Relaxed structures from a DFT study of Re at the coincidence interface of Mo(110) with Ti-terminated TiN(111)

They can include metastable forms and reference structures, such as a clean host or a free molecule. Learned potentials proposed many of the starting structures, and made any amorphous part.

A periodic cell (Mo83N39ReTi52), relaxed in r2SCAN with the first 40 atoms held:
175
Lattice="7.2762 2.5725 0 -1.819 12.8626 0 1.4082 1.3979 23.1221" pbc="T T T"
N 3.259 3.461 18.85
N 6.189 3.461 18.849
N 0.016 13.747 18.849
N 1.681 6.017 18.855
N 4.643 6.024 18.851
N 7.595 6.029 18.851
N 3.031 8.578 18.867
N 5.992 8.583 18.862
N 7.358 11.148 18.868
N 1.496 11.155 18.86
N 4.421 11.15 18.865
N 2.935 13.741 18.851
N 5.852 13.734 18.855
Ti 1.846 2.611 20.042
Ti 4.768 2.605 20.049
Ti 3.209 5.189 20.025
Ti 6.176 5.189 20.032
Ti 1.546 7.737 20.031
Ti 4.521 7.745 20.024
Ti 7.502 7.755 20.022
Ti 2.92 10.304 20.05
Ti 5.861 10.306 20.041
Ti -0.001 10.304 20.053
Ti 1.472 12.885 20.053
Ti 4.369 12.88 20.054
Ti 5.852 15.462 20.052
Mo 3.229 3.897 22.427
Mo 5.931 3.897 22.409
Mo 2.426 6.517 22.389
Mo 5.132 6.501 22.402
Mo 7.82 6.482 22.423
Mo 1.534 9.121 22.399
Mo 4.26 9.118 22.399
Mo 6.982 9.105 22.392
Mo 0.562 11.66 22.371
Mo 3.323 11.675 22.378
Mo 6.073 11.687 22.39
Mo -0.437 14.193 22.389
Mo 2.311 14.204 22.375
Mo 5.072 14.217 22.37
Mo 0.955 1.243 1.497
Mo 0.057 3.822 1.526
Mo 2.776 3.821 1.52
Mo 5.501 3.818 1.507
Mo 1.895 6.395 1.51
Mo 4.615 6.396 1.523
Mo 0.981 8.975 1.474
Mo 3.715 8.972 1.482
Mo 6.445 8.969 1.495
Mo 0.051 11.543 1.469
Mo 2.785 11.547 1.468
Mo 5.521 11.548 1.469
Mo 1.865 14.107 1.486
Mo 4.595 14.111 1.475
Mo 1.88 2.536 3.727
Mo 4.605 2.536 3.722
Mo 0.969 5.112 3.728
Mo 3.7 5.109 3.731
Mo 6.43 5.108 3.73
Mo 0.061 7.685 3.711
Mo 2.787 7.685 3.717
Mo 5.515 7.684 3.721
Mo -0.847 10.256 3.699
Mo 1.883 10.256 3.699
Mo 4.611 10.257 3.705
Mo 0.966 12.828 3.709
Mo 3.698 12.829 3.702
Mo 5.512 15.401 3.713
Mo 0.968 8.974 5.94
Mo 3.698 8.969 5.938
Mo 6.427 8.971 5.949
Mo 0.066 11.549 5.938
Mo 2.791 11.545 5.94
Mo 5.516 11.547 5.939
Mo 0.976 1.254 5.962
Mo 0.058 3.826 5.963
Mo 2.788 3.826 5.966
Mo 5.52 3.826 5.965
Mo 1.877 6.399 5.955
Mo 4.606 6.397 5.958
Mo 1.89 14.116 5.957
Mo 4.617 14.116 5.951
Mo 1.889 10.261 8.145
Mo 4.61 10.262 8.147
Mo 1.888 2.537 8.197
Mo 4.623 2.541 8.196
Mo 0.958 5.109 8.189
Mo 3.693 5.107 8.193
Mo 6.429 5.108 8.197
Mo 0.047 7.69 8.152
Mo 2.773 7.69 8.166
Mo 5.501 7.684 8.178
Mo -0.836 10.261 8.157
Mo 0.988 12.836 8.177
Mo 3.719 12.836 8.167
Mo 5.534 15.408 8.186
Mo 1.024 1.269 10.412
Mo 2.772 3.815 10.41
Mo 5.535 3.832 10.414
Mo 1.815 6.364 10.384
Mo 4.547 6.366 10.39
Mo 7.293 6.373 10.401
Mo 6.362 8.944 10.384
Mo 0.919 8.968 10.395
Mo 3.653 8.961 10.394
Mo 0.132 11.578 10.367
Mo 2.842 11.571 10.362
Re 5.519 11.561 10.371
Mo 1.962 14.141 10.403
Mo 4.705 14.147 10.387
Ti 1.81 2.598 12.728
Ti 4.707 2.591 12.728
Ti 0.346 5.181 12.733
Ti 3.276 5.178 12.729
Ti 6.186 5.175 12.728
Ti 4.675 7.751 12.745
Ti 5.999 10.318 12.739
Ti 1.421 12.871 12.734
Ti 4.357 12.86 12.733
Ti 5.785 15.449 12.731
Ti 1.707 7.744 12.756
Ti 0.035 10.291 12.752
Ti 3.01 10.294 12.764
N 3.257 1.735 13.93
N 1.776 4.328 13.916
N 4.698 4.321 13.922
N 7.615 4.315 13.927
N 0.225 6.905 13.91
N 3.182 6.906 13.912
N 6.123 6.906 13.912
N 1.57 9.462 13.929
N 4.539 9.471 13.916
N 0.008 12.017 13.932
N 2.945 12.022 13.931
N 5.891 12.026 13.929
N 4.358 14.591 13.93
Ti 3.224 3.463 15.127
Ti 6.149 3.458 15.126
Ti 1.704 6.044 15.131
Ti 4.64 6.043 15.13
Ti 7.572 6.04 15.128
Ti 0.138 8.603 15.137
Ti 3.09 8.611 15.139
Ti 6.036 8.618 15.131
Ti 1.513 11.169 15.132
Ti 4.462 11.171 15.133
Ti -0.02 13.742 15.125
Ti 2.911 13.739 15.124
Ti 5.845 13.74 15.127
N 1.792 2.598 16.384
N 4.72 2.596 16.387
N 3.198 5.17 16.382
N 6.137 5.17 16.382
N 1.63 7.74 16.391
N 4.582 7.742 16.386
N 7.53 7.742 16.382
N 0.065 10.311 16.398
N 3.008 10.312 16.398
N 5.955 10.313 16.394
N 1.477 12.884 16.394
N 4.406 12.883 16.396
N 5.827 15.457 16.391
Ti 1.748 4.311 17.647
Ti 3.122 6.874 17.641
Ti 6.075 6.879 17.643
Ti 1.562 9.437 17.649
Ti 4.503 9.437 17.646
Ti 7.448 9.44 17.643
Ti 5.904 12.012 17.65
Ti 4.693 4.313 17.651
Ti 7.632 4.314 17.654
Ti 0.047 12.02 17.653
Ti 2.974 12.016 17.651
Ti 1.47 14.602 17.655
Ti 4.398 14.598 17.654

A periodic cell (Mo83N39ReTi52), relaxed in r2SCAN with the first 40 atoms held:
175
Lattice="7.2762 2.5725 0 -1.819 12.8626 0 1.4082 1.3979 23.1221" pbc="T T T"
N 3.259 3.461 18.85
N 6.189 3.461 18.849
N 0.016 13.747 18.849
N 1.681 6.017 18.855
N 4.643 6.024 18.851
N 7.595 6.029 18.851
N 3.031 8.578 18.867
N 5.992 8.583 18.862
N 7.358 11.148 18.868
N 1.496 11.155 18.86
N 4.421 11.15 18.865
N 2.935 13.741 18.851
N 5.852 13.734 18.855
Ti 1.846 2.611 20.042
Ti 4.768 2.605 20.049
Ti 3.209 5.189 20.025
Ti 6.176 5.189 20.032
Ti 1.546 7.737 20.031
Ti 4.521 7.745 20.024
Ti 7.502 7.755 20.022
Ti 2.92 10.304 20.05
Ti 5.861 10.306 20.041
Ti -0.001 10.304 20.053
Ti 1.472 12.885 20.053
Ti 4.369 12.88 20.054
Ti 5.852 15.462 20.052
Mo 3.229 3.897 22.427
Mo 5.931 3.897 22.409
Mo 2.426 6.517 22.389
Mo 5.132 6.501 22.402
Mo 7.82 6.482 22.423
Mo 1.534 9.121 22.399
Mo 4.26 9.118 22.399
Mo 6.982 9.105 22.392
Mo 0.562 11.66 22.371
Mo 3.323 11.675 22.378
Mo 6.073 11.687 22.39
Mo -0.437 14.193 22.389
Mo 2.311 14.204 22.375
Mo 5.072 14.217 22.37
Mo 0.953 1.244 1.496
Mo 0.055 3.822 1.526
Mo 2.774 3.821 1.518
Mo 5.5 3.818 1.507
Mo 1.893 6.396 1.51
Mo 4.614 6.395 1.523
Mo 0.979 8.975 1.473
Mo 3.712 8.972 1.482
Mo 6.443 8.969 1.495
Mo 0.05 11.543 1.468
Mo 2.784 11.547 1.467
Mo 5.519 11.548 1.469
Mo 1.864 14.107 1.484
Mo 4.594 14.111 1.474
Mo 1.878 2.535 3.727
Mo 4.603 2.539 3.716
Mo 0.966 5.111 3.726
Mo 3.698 5.109 3.729
Mo 6.429 5.107 3.732
Mo 0.057 7.685 3.709
Mo 2.784 7.685 3.716
Mo 5.512 7.685 3.722
Mo -0.852 10.254 3.694
Mo 1.878 10.257 3.702
Mo 4.604 10.258 3.707
Mo 0.962 12.829 3.707
Mo 3.693 12.83 3.701
Mo 5.51 15.399 3.714
Mo 0.965 8.974 5.936
Mo 3.695 8.972 5.942
Mo 6.425 8.971 5.944
Mo 0.06 11.549 5.944
Mo 2.779 11.551 5.941
Mo 5.511 11.55 5.936
Mo 4.609 14.118 5.947
Mo 0.975 1.25 5.965
Mo 0.054 3.825 5.963
Mo 2.782 3.825 5.964
Mo 5.514 3.823 5.965
Mo 1.875 6.398 5.951
Mo 4.602 6.397 5.956
Mo 1.88 14.115 5.955
Mo 0.044 7.688 8.147
Mo -0.832 10.269 8.149
Mo 1.88 10.265 8.139
Mo 4.601 10.263 8.136
Mo 1.882 2.533 8.195
Mo 4.605 2.534 8.188
Mo 0.949 5.11 8.186
Mo 3.684 5.105 8.193
Mo 6.42 5.102 8.195
Mo 2.767 7.683 8.162
Mo 5.495 7.683 8.176
Re 0.975 12.841 8.168
Mo 3.705 12.839 8.16
Mo 5.528 15.406 8.181
Mo 2.814 11.578 10.347
Mo 1.021 1.267 10.403
Mo 2.765 3.814 10.409
Mo 5.53 3.826 10.411
Mo 1.805 6.358 10.383
Mo 4.539 6.361 10.39
Mo 7.284 6.371 10.399
Mo 6.357 8.938 10.386
Mo 0.92 8.969 10.391
Mo 3.635 8.953 10.39
Mo 0.123 11.583 10.36
Mo 5.499 11.559 10.373
Mo 1.951 14.143 10.396
Mo 4.689 14.153 10.38
Ti 1.811 2.595 12.726
Ti 4.706 2.593 12.73
Ti 0.35 5.176 12.733
Ti 3.276 5.177 12.729
Ti 6.188 5.173 12.726
Ti 4.678 7.748 12.742
Ti 1.422 12.873 12.733
Ti 4.358 12.867 12.743
Ti 5.787 15.45 12.728
Ti 1.711 7.744 12.754
Ti 0.045 10.291 12.759
Ti 3.023 10.297 12.755
Ti 6.009 10.306 12.759
N 3.258 1.735 13.931
N 1.778 4.326 13.917
N 4.699 4.321 13.922
N 7.617 4.314 13.926
N 0.23 6.901 13.913
N 3.184 6.905 13.911
N 6.125 6.903 13.913
N 1.577 9.461 13.927
N 4.542 9.468 13.918
N 0.011 12.019 13.933
N 2.946 12.022 13.929
N 5.894 12.027 13.93
N 4.36 14.593 13.931
Ti 3.224 3.462 15.128
Ti 6.15 3.457 15.126
Ti 1.704 6.044 15.132
Ti 4.641 6.042 15.13
Ti 7.573 6.038 15.128
Ti 0.14 8.605 15.139
Ti 3.091 8.611 15.137
Ti 6.039 8.615 15.135
Ti 1.517 11.168 15.132
Ti 4.465 11.172 15.135
Ti -0.019 13.742 15.125
Ti 2.912 13.739 15.125
Ti 5.848 13.739 15.128
N 1.793 2.597 16.385
N 4.721 2.596 16.388
N 3.2 5.169 16.382
N 6.138 5.17 16.382
N 1.632 7.74 16.391
N 4.583 7.74 16.386
N 7.532 7.741 16.383
N 0.068 10.311 16.398
N 3.009 10.312 16.397
N 5.957 10.312 16.395
N 1.478 12.884 16.394
N 4.408 12.883 16.397
N 5.827 15.457 16.391
Ti 1.748 4.31 17.647
Ti 3.123 6.873 17.642
Ti 6.075 6.879 17.643
Ti 1.563 9.437 17.649
Ti 4.503 9.437 17.646
Ti 7.449 9.44 17.644
Ti 4.694 4.313 17.651
Ti 7.632 4.314 17.654
Ti 0.048 12.02 17.653
Ti 2.974 12.015 17.652
Ti 5.904 12.012 17.651
Ti 1.47 14.602 17.655
Ti 4.398 14.598 17.654

A periodic cell (Mo83N39ReTi52), relaxed in r2SCAN with the first 40 atoms held:
175
Lattice="7.2762 2.5725 0 -1.819 12.8626 0 1.4082 1.3979 23.1221" pbc="T T T"
N 3.259 3.461 18.85
N 6.189 3.461 18.849
N 0.016 13.747 18.849
N 1.681 6.017 18.855
N 4.643 6.024 18.851
N 7.595 6.029 18.851
N 3.031 8.578 18.867
N 5.992 8.583 18.862
N 7.358 11.148 18.868
N 1.496 11.155 18.86
N 4.421 11.15 18.865
N 2.935 13.741 18.851
N 5.852 13.734 18.855
Ti 1.846 2.611 20.042
Ti 4.768 2.605 20.049
Ti 3.209 5.189 20.025
Ti 6.176 5.189 20.032
Ti 1.546 7.737 20.031
Ti 4.521 7.745 20.024
Ti 7.502 7.755 20.022
Ti 2.92 10.304 20.05
Ti 5.861 10.306 20.041
Ti -0.001 10.304 20.053
Ti 1.472 12.885 20.053
Ti 4.369 12.88 20.054
Ti 5.852 15.462 20.052
Mo 3.229 3.897 22.427
Mo 5.931 3.897 22.409
Mo 2.426 6.517 22.389
Mo 5.132 6.501 22.402
Mo 7.82 6.482 22.423
Mo 1.534 9.121 22.399
Mo 4.26 9.118 22.399
Mo 6.982 9.105 22.392
Mo 0.562 11.66 22.371
Mo 3.323 11.675 22.378
Mo 6.073 11.687 22.39
Mo -0.437 14.193 22.389
Mo 2.311 14.204 22.375
Mo 5.072 14.217 22.37
Mo 0.953 1.243 1.496
Mo 0.055 3.822 1.527
Mo 2.775 3.82 1.519
Mo 5.5 3.818 1.508
Mo 1.894 6.395 1.511
Mo 4.614 6.395 1.523
Mo 0.979 8.974 1.474
Mo 3.713 8.972 1.483
Mo 6.444 8.968 1.495
Mo 0.05 11.542 1.469
Mo 2.784 11.546 1.467
Mo 5.519 11.548 1.47
Mo 1.864 14.106 1.486
Mo 4.594 14.11 1.475
Mo 1.878 2.535 3.727
Mo 4.603 2.536 3.721
Mo 0.967 5.11 3.726
Mo 3.698 5.109 3.731
Mo 6.427 5.107 3.731
Mo 0.059 7.684 3.71
Mo 2.785 7.684 3.717
Mo 5.513 7.684 3.724
Mo -0.849 10.255 3.7
Mo 1.881 10.256 3.701
Mo 4.609 10.256 3.703
Mo 0.964 12.828 3.707
Mo 3.696 12.828 3.703
Mo 5.51 15.399 3.715
Mo 0.967 8.971 5.941
Mo 3.695 8.971 5.945
Mo 6.424 8.967 5.943
Mo 0.063 11.544 5.945
Mo 2.788 11.548 5.934
Mo 5.516 11.544 5.939
Mo 0.973 1.252 5.961
Mo 0.055 3.824 5.963
Mo 2.785 3.825 5.966
Mo 5.516 3.825 5.966
Mo 1.874 6.398 5.955
Mo 4.601 6.398 5.96
Mo 1.885 14.116 5.955
Mo 4.614 14.116 5.95
Mo 1.881 10.256 8.149
Mo 4.603 10.258 8.143
Mo 1.884 2.537 8.198
Mo 4.618 2.54 8.193
Mo 0.954 5.108 8.188
Mo 3.689 5.107 8.196
Mo 6.425 5.107 8.197
Mo 0.05 7.689 8.157
Mo 2.767 7.687 8.168
Mo 5.498 7.686 8.181
Mo -0.834 10.259 8.155
Mo 0.984 12.837 8.175
Mo 3.713 12.833 8.165
Mo 5.531 15.407 8.187
Mo 1.02 1.272 10.412
Mo 2.771 3.814 10.411
Mo 5.534 3.83 10.414
Mo 1.804 6.364 10.383
Mo 4.543 6.367 10.39
Mo 7.289 6.376 10.402
Mo 6.369 8.945 10.388
Re 0.929 8.967 10.393
Mo 3.629 8.954 10.396
Mo 0.136 11.576 10.365
Mo 2.818 11.569 10.36
Mo 5.519 11.555 10.376
Mo 1.957 14.142 10.402
Mo 4.695 14.149 10.385
Ti 1.81 2.598 12.729
Ti 4.706 2.593 12.729
Ti 0.348 5.178 12.736
Ti 3.274 5.181 12.728
Ti 6.186 5.175 12.728
Ti 1.704 7.753 12.739
Ti 4.675 7.751 12.742
Ti 0.044 10.283 12.742
Ti 1.422 12.871 12.736
Ti 4.358 12.866 12.744
Ti 5.787 15.448 12.729
Ti 3.019 10.297 12.76
Ti 6.002 10.306 12.761
N 3.257 1.735 13.931
N 1.777 4.329 13.917
N 4.698 4.322 13.921
N 7.616 4.314 13.927
N 0.23 6.904 13.909
N 3.181 6.908 13.908
N 6.123 6.905 13.913
N 1.575 9.461 13.926
N 4.539 9.469 13.92
N 0.01 12.017 13.93
N 2.945 12.021 13.932
N 5.894 12.028 13.929
N 4.359 14.592 13.931
Ti 3.224 3.463 15.128
Ti 6.15 3.458 15.126
Ti 1.703 6.045 15.13
Ti 4.641 6.043 15.129
Ti 7.573 6.04 15.129
Ti 0.139 8.604 15.137
Ti 3.091 8.61 15.136
Ti 6.038 8.616 15.135
Ti 1.513 11.17 15.131
Ti 4.464 11.173 15.136
Ti -0.019 13.743 15.125
Ti 2.911 13.739 15.126
Ti 5.849 13.739 15.126
N 1.793 2.597 16.384
N 4.72 2.597 16.388
N 3.199 5.17 16.381
N 6.136 5.17 16.382
N 1.631 7.741 16.39
N 4.582 7.741 16.386
N 7.532 7.742 16.383
N 0.067 10.311 16.397
N 3.008 10.312 16.397
N 5.956 10.313 16.395
N 1.477 12.884 16.394
N 4.408 12.883 16.397
N 5.827 15.457 16.39
Ti 1.748 4.311 17.647
Ti 3.122 6.874 17.641
Ti 6.075 6.879 17.643
Ti 1.563 9.437 17.648
Ti 4.503 9.437 17.646
Ti 7.449 9.44 17.643
Ti 4.693 4.313 17.651
Ti 7.632 4.314 17.654
Ti 0.048 12.02 17.653
Ti 2.974 12.015 17.651
Ti 5.904 12.012 17.65
Ti 1.47 14.602 17.655
Ti 4.398 14.598 17.654

A periodic cell (Mo83N39ReTi52), relaxed in r2SCAN with the first 40 atoms held:
175
Lattice="7.2762 2.5725 0 -1.819 12.8626 0 1.4082 1.3979 23.1221" pbc="T T T"
N 3.259 3.461 18.85
N 6.189 3.461 18.849
N 0.016 13.747 18.849
N 1.681 6.017 18.855
N 4.643 6.024 18.851
N 7.595 6.029 18.851
N 3.031 8.578 18.867
N 5.992 8.583 18.862
N 7.358 11.148 18.868
N 1.496 11.155 18.86
N 4.421 11.15 18.865
N 2.935 13.741 18.851
N 5.852 13.734 18.855
Ti 1.846 2.611 20.042
Ti 4.768 2.605 20.049
Ti 3.209 5.189 20.025
Ti 6.176 5.189 20.032
Ti 1.546 7.737 20.031
Ti 4.521 7.745 20.024
Ti 7.502 7.755 20.022
Ti 2.92 10.304 20.05
Ti 5.861 10.306 20.041
Ti -0.001 10.304 20.053
Ti 1.472 12.885 20.053
Ti 4.369 12.88 20.054
Ti 5.852 15.462 20.052
Mo 3.229 3.897 22.427
Mo 5.931 3.897 22.409
Mo 2.426 6.517 22.389
Mo 5.132 6.501 22.402
Mo 7.82 6.482 22.423
Mo 1.534 9.121 22.399
Mo 4.26 9.118 22.399
Mo 6.982 9.105 22.392
Mo 0.562 11.66 22.371
Mo 3.323 11.675 22.378
Mo 6.073 11.687 22.39
Mo -0.437 14.193 22.389
Mo 2.311 14.204 22.375
Mo 5.072 14.217 22.37
Mo 0.952 1.243 1.496
Mo 0.054 3.823 1.526
Mo 2.773 3.821 1.52
Mo 5.499 3.819 1.507
Mo 1.893 6.395 1.51
Mo 4.613 6.396 1.523
Mo 0.978 8.975 1.474
Mo 3.712 8.972 1.482
Mo 6.443 8.97 1.495
Mo 0.049 11.543 1.468
Mo 2.783 11.547 1.467
Mo 5.519 11.548 1.469
Mo 1.863 14.107 1.485
Mo 4.593 14.111 1.475
Mo 1.877 2.537 3.726
Mo 4.602 2.537 3.721
Mo 0.966 5.112 3.727
Mo 3.697 5.11 3.731
Mo 6.426 5.109 3.731
Mo 0.057 7.685 3.71
Mo 2.783 7.686 3.718
Mo 5.511 7.686 3.723
Mo -0.852 10.257 3.699
Mo 1.878 10.257 3.701
Mo 4.607 10.258 3.706
Mo 0.962 12.83 3.707
Mo 3.693 12.829 3.7
Mo 5.508 15.401 3.714
Mo 0.962 8.975 5.941
Mo 3.691 8.974 5.945
Mo 6.423 8.972 5.947
Mo 0.057 11.548 5.943
Mo 2.781 11.549 5.938
Mo 5.508 11.546 5.933
Mo 0.97 1.254 5.963
Mo 0.053 3.827 5.963
Mo 2.783 3.828 5.966
Mo 5.516 3.826 5.967
Mo 1.874 6.399 5.953
Mo 4.601 6.399 5.959
Mo 1.883 14.12 5.952
Mo 4.61 14.118 5.95
Mo 1.874 10.268 8.148
Mo 4.598 10.265 8.144
Mo 1.88 2.539 8.197
Mo 4.616 2.541 8.196
Mo 0.951 5.11 8.188
Mo 3.686 5.107 8.194
Mo 6.423 5.107 8.2
Mo 0.041 7.69 8.151
Mo 2.764 7.689 8.167
Mo 5.493 7.686 8.178
Mo -0.841 10.266 8.157
Mo 0.978 12.844 8.171
Mo 3.708 12.84 8.165
Mo 5.53 15.408 8.186
Mo 1.02 1.267 10.413
Mo 2.762 3.814 10.411
Mo 5.529 3.826 10.413
Mo 1.807 6.359 10.385
Mo 4.537 6.364 10.391
Mo 7.28 6.377 10.402
Mo 6.358 8.941 10.387
Mo 0.918 8.977 10.39
Mo 3.636 8.958 10.395
Re 0.121 11.586 10.362
Mo 2.799 11.572 10.364
Mo 5.506 11.565 10.375
Mo 1.943 14.139 10.4
Mo 4.697 14.148 10.39
Ti 1.809 2.595 12.728
Ti 4.704 2.588 12.727
Ti 0.35 5.177 12.734
Ti 3.276 5.176 12.729
Ti 6.187 5.171 12.726
Ti 4.68 7.746 12.743
Ti 0.043 10.304 12.734
Ti 1.417 12.864 12.726
Ti 4.354 12.865 12.749
Ti 5.788 15.443 12.722
Ti 1.712 7.747 12.753
Ti 3.033 10.293 12.768
Ti 6.011 10.309 12.759
N 3.257 1.731 13.928
N 1.778 4.326 13.918
N 4.699 4.319 13.921
N 7.616 4.31 13.925
N 0.231 6.903 13.912
N 3.184 6.905 13.911
N 6.125 6.903 13.914
N 1.577 9.464 13.924
N 4.545 9.468 13.921
N 0.011 12.017 13.932
N 2.945 12.021 13.933
N 5.896 12.029 13.927
N 4.359 14.592 13.931
Ti 3.223 3.461 15.126
Ti 6.149 3.456 15.126
Ti 1.705 6.044 15.132
Ti 4.641 6.041 15.13
Ti 7.573 6.038 15.129
Ti 0.142 8.607 15.135
Ti 3.093 8.609 15.139
Ti 6.039 8.616 15.134
Ti 1.517 11.166 15.13
Ti 4.465 11.172 15.137
Ti -0.02 13.742 15.124
Ti 2.911 13.738 15.125
Ti 5.848 13.737 15.126
N 1.793 2.597 16.384
N 4.72 2.595 16.387
N 3.2 5.169 16.381
N 6.137 5.169 16.382
N 1.631 7.74 16.39
N 4.584 7.74 16.386
N 7.532 7.741 16.383
N 0.067 10.311 16.397
N 3.01 10.312 16.398
N 5.958 10.313 16.395
N 1.477 12.883 16.394
N 4.408 12.883 16.397
N 5.827 15.457 16.39
Ti 1.749 4.31 17.647
Ti 3.123 6.873 17.642
Ti 6.075 6.878 17.643
Ti 1.563 9.437 17.648
Ti 4.503 9.437 17.647
Ti 7.449 9.44 17.643
Ti 4.694 4.313 17.651
Ti 7.633 4.313 17.653
Ti 0.048 12.02 17.652
Ti 2.975 12.016 17.652
Ti 5.905 12.011 17.65
Ti 1.47 14.602 17.655
Ti 4.399 14.598 17.654

A periodic cell (Mo83N39ReTi52), relaxed in r2SCAN with the first 40 atoms held:
175
Lattice="7.2762 2.5725 0 -1.819 12.8626 0 1.4082 1.3979 23.1221" pbc="T T T"
N 3.259 3.461 18.85
N 6.189 3.461 18.849
N 0.016 13.747 18.849
N 1.681 6.017 18.855
N 4.643 6.024 18.851
N 7.595 6.029 18.851
N 3.031 8.578 18.867
N 5.992 8.583 18.862
N 7.358 11.148 18.868
N 1.496 11.155 18.86
N 4.421 11.15 18.865
N 2.935 13.741 18.851
N 5.852 13.734 18.855
Ti 1.846 2.611 20.042
Ti 4.768 2.605 20.049
Ti 3.209 5.189 20.025
Ti 6.176 5.189 20.032
Ti 1.546 7.737 20.031
Ti 4.521 7.745 20.024
Ti 7.502 7.755 20.022
Ti 2.92 10.304 20.05
Ti 5.861 10.306 20.041
Ti -0.001 10.304 20.053
Ti 1.472 12.885 20.053
Ti 4.369 12.88 20.054
Ti 5.852 15.462 20.052
Mo 3.229 3.897 22.427
Mo 5.931 3.897 22.409
Mo 2.426 6.517 22.389
Mo 5.132 6.501 22.402
Mo 7.82 6.482 22.423
Mo 1.534 9.121 22.399
Mo 4.26 9.118 22.399
Mo 6.982 9.105 22.392
Mo 0.562 11.66 22.371
Mo 3.323 11.675 22.378
Mo 6.073 11.687 22.39
Mo -0.437 14.193 22.389
Mo 2.311 14.204 22.375
Mo 5.072 14.217 22.37
Mo 0.954 1.243 1.497
Mo 0.056 3.822 1.526
Mo 2.775 3.82 1.519
Mo 5.5 3.817 1.507
Mo 1.894 6.394 1.51
Mo 4.614 6.394 1.523
Mo 0.98 8.974 1.474
Mo 3.714 8.971 1.483
Mo 6.445 8.968 1.495
Mo 0.051 11.542 1.469
Mo 2.785 11.546 1.468
Mo 5.52 11.547 1.469
Mo 1.865 14.106 1.486
Mo 4.595 14.11 1.476
Mo 1.878 2.534 3.727
Mo 4.602 2.535 3.721
Mo 0.969 5.109 3.727
Mo 3.7 5.107 3.73
Mo 6.428 5.105 3.73
Mo 0.06 7.683 3.71
Mo 2.787 7.683 3.717
Mo 5.515 7.682 3.722
Mo -0.848 10.254 3.7
Mo 1.882 10.254 3.702
Mo 4.61 10.254 3.706
Mo 0.964 12.826 3.708
Mo 3.695 12.826 3.702
Mo 5.51 15.398 3.714
Mo 0.97 8.969 5.938
Mo 3.703 8.965 5.945
Mo 6.43 8.965 5.95
Mo 0.061 11.544 5.942
Mo 2.787 11.544 5.938
Mo 5.515 11.543 5.936
Mo 4.612 14.115 5.948
Mo 0.973 1.251 5.963
Mo 0.057 3.822 5.964
Mo 2.785 3.824 5.969
Mo 5.516 3.822 5.964
Mo 1.881 6.396 5.951
Mo 4.606 6.394 5.96
Mo 1.883 14.115 5.957
Mo 1.888 10.256 8.141
Mo 4.605 10.253 8.142
Mo 1.881 2.538 8.201
Mo 4.618 2.541 8.197
Mo 0.956 5.102 8.193
Mo 3.692 5.102 8.198
Mo 6.43 5.101 8.198
Mo 0.046 7.681 8.15
Mo 2.77 7.678 8.169
Mo 5.507 7.672 8.186
Mo -0.834 10.258 8.151
Mo 0.984 12.837 8.177
Mo 3.714 12.835 8.163
Mo 5.532 15.406 8.185
Mo 1.024 1.275 10.414
Mo 2.766 3.818 10.415
Mo 5.548 3.836 10.414
Mo 1.803 6.349 10.386
Mo 4.556 6.36 10.393
Re 7.294 6.369 10.41
Mo 3.641 8.943 10.395
Mo 6.363 8.927 10.385
Mo 0.923 8.962 10.392
Mo 0.137 11.579 10.366
Mo 2.825 11.573 10.358
Mo 5.505 11.555 10.375
Mo 1.963 14.149 10.402
Mo 4.701 14.154 10.386
Ti 1.809 2.602 12.722
Ti 4.707 2.598 12.727
Ti 0.348 5.168 12.719
Ti 3.283 5.179 12.727
Ti 6.196 5.184 12.716
Ti 1.421 12.876 12.734
Ti 4.358 12.87 12.746
Ti 5.788 15.452 12.73
Ti 1.705 7.742 12.755
Ti 4.666 7.752 12.753
Ti 0.04 10.292 12.756
Ti 3.018 10.298 12.759
Ti 6.005 10.302 12.758
N 3.258 1.738 13.929
N 1.777 4.33 13.913
N 4.701 4.323 13.919
N 7.616 4.317 13.924
N 0.227 6.901 13.912
N 3.181 6.905 13.913
N 6.123 6.907 13.907
N 1.573 9.461 13.927
N 4.539 9.47 13.922
N 0.01 12.021 13.932
N 2.945 12.023 13.931
N 5.892 12.027 13.931
N 4.359 14.595 13.931
Ti 3.223 3.463 15.125
Ti 6.15 3.46 15.124
Ti 1.702 6.044 15.129
Ti 4.64 6.042 15.132
Ti 7.571 6.041 15.126
Ti 0.137 8.606 15.138
Ti 3.088 8.611 15.139
Ti 6.038 8.616 15.136
Ti 1.514 11.17 15.132
Ti 4.463 11.172 15.135
Ti -0.019 13.745 15.124
Ti 2.911 13.741 15.125
Ti 5.847 13.741 15.129
N 1.793 2.599 16.383
N 4.72 2.598 16.386
N 3.198 5.17 16.381
N 6.137 5.171 16.381
N 1.63 7.74 16.391
N 4.581 7.741 16.387
N 7.531 7.741 16.383
N 0.066 10.311 16.398
N 3.008 10.312 16.398
N 5.955 10.313 16.395
N 1.477 12.885 16.394
N 4.407 12.884 16.397
N 5.827 15.459 16.39
Ti 1.748 4.311 17.646
Ti 3.123 6.874 17.641
Ti 6.075 6.879 17.643
Ti 1.563 9.437 17.649
Ti 4.503 9.437 17.646
Ti 7.448 9.44 17.643
Ti 4.693 4.314 17.65
Ti 7.632 4.314 17.653
Ti 0.047 12.02 17.652
Ti 2.974 12.016 17.652
Ti 5.904 12.012 17.65
Ti 1.47 14.602 17.655
Ti 4.398 14.599 17.654
